Relaxed point defects in TeZnLa4Se2O4 (I-4m2)

Each is one defect in a periodic cell, named by the atoms that it adds and removes. Nearby atoms may have rearranged, and its site needn't be the most stable one. Unless it was free, the lattice is the bulk crystal's, which may come from another functional.

As in place of one Se atom (AsLa36O36Se17Te9Zn9, atomic moments summing to 0.5 μB), loosely relaxed in r2SCAN:
108
Lattice="12.2517 0 0 0 12.2517 0 6.1259 6.1259 15.4654" pbc="T T T"
Te 4.087 4.095 0.011
Te 8.168 4.098 0.001
Te 4.083 8.154 0.003
Te 0.005 12.252 0.008
Te 4.081 12.251 0.015
Te 8.166 12.255 0.013
La 2.041 2.042 2.097
La 6.128 2.04 2.103
La 10.215 2.037 2.104
La 2.045 6.125 2.097
La 6.127 6.126 2.101
La 10.213 6.126 2.1
La 2.041 10.213 2.103
La 6.127 10.213 2.104
La 10.214 10.214 2.104
O 4.084 2.041 3.326
O 8.168 2.042 3.328
O 12.255 2.04 3.336
O 2.044 4.084 3.294
O 6.128 4.083 3.299
O 10.213 4.084 3.294
O 4.085 6.127 3.323
O 8.169 6.126 3.32
O 12.255 6.126 3.322
O 2.045 8.167 3.293
O 6.127 8.169 3.299
O 10.212 8.168 3.294
O 4.085 10.211 3.328
O 8.168 10.21 3.329
O 12.254 10.211 3.335
O 2.044 12.255 3.308
O 6.126 12.253 3.308
O 10.212 12.252 3.314
La 4.084 4.089 4.532
La 8.171 4.09 4.532
La 12.254 4.09 4.538
La 4.085 8.164 4.534
La 8.17 8.161 4.531
La 12.254 8.161 4.535
La 4.087 12.252 4.545
La 8.166 12.252 4.542
La 12.255 12.25 4.552
Se 10.197 10.176 6.247
Se 14.307 10.179 6.249
Se 10.195 14.324 6.248
Se 6.125 6.123 6.282
Se 10.208 6.132 6.281
Se 14.298 6.126 6.278
Se 6.128 10.206 6.277
Se 6.124 14.298 6.284
Se 14.31 14.317 6.252
Zn 4.083 6.127 7.735
Zn 8.169 6.123 7.733
Zn 12.255 6.122 7.743
Zn 4.079 10.19 7.714
Zn 8.172 10.199 7.714
Zn 12.25 10.213 7.717
Zn 4.078 14.306 7.723
Zn 8.173 14.311 7.719
Zn 12.253 14.282 7.714
As 12.243 12.248 9.087
Se 4.082 4.083 9.193
Se 8.169 4.083 9.193
Se 12.254 4.091 9.187
Se 4.084 8.168 9.193
Se 8.172 8.17 9.188
Se 12.246 8.154 9.184
Se 4.013 12.247 9.172
Se 8.233 12.253 9.177
La 6.123 6.122 10.931
La 10.212 6.125 10.933
La 14.289 6.124 10.935
La 6.122 10.202 10.924
La 14.283 10.192 10.943
La 6.121 14.298 10.924
La 10.217 14.309 10.945
La 14.285 14.31 10.942
La 10.214 10.19 10.956
O 8.162 6.125 12.137
O 12.25 6.124 12.148
O 16.337 6.123 12.139
O 8.159 10.204 12.136
O 16.334 10.205 12.135
O 6.123 12.25 12.145
O 8.163 14.295 12.132
O 16.334 14.295 12.137
O 6.124 8.171 12.158
O 10.208 8.159 12.179
O 14.291 8.163 12.173
O 12.252 10.198 12.158
O 10.209 12.252 12.166
O 14.288 12.251 12.165
O 12.251 14.302 12.156
O 6.124 16.328 12.16
O 10.209 16.339 12.173
O 14.291 16.338 12.176
La 8.163 8.161 13.375
La 12.25 8.158 13.386
La 16.337 8.16 13.371
La 8.167 12.25 13.36
La 12.246 12.25 13.374
La 16.332 12.25 13.36
La 8.164 16.34 13.369
La 12.248 16.343 13.387
La 16.337 16.34 13.373
Te 18.371 10.224 15.46
Te 6.126 14.279 15.462
Te 14.296 14.276 15.461
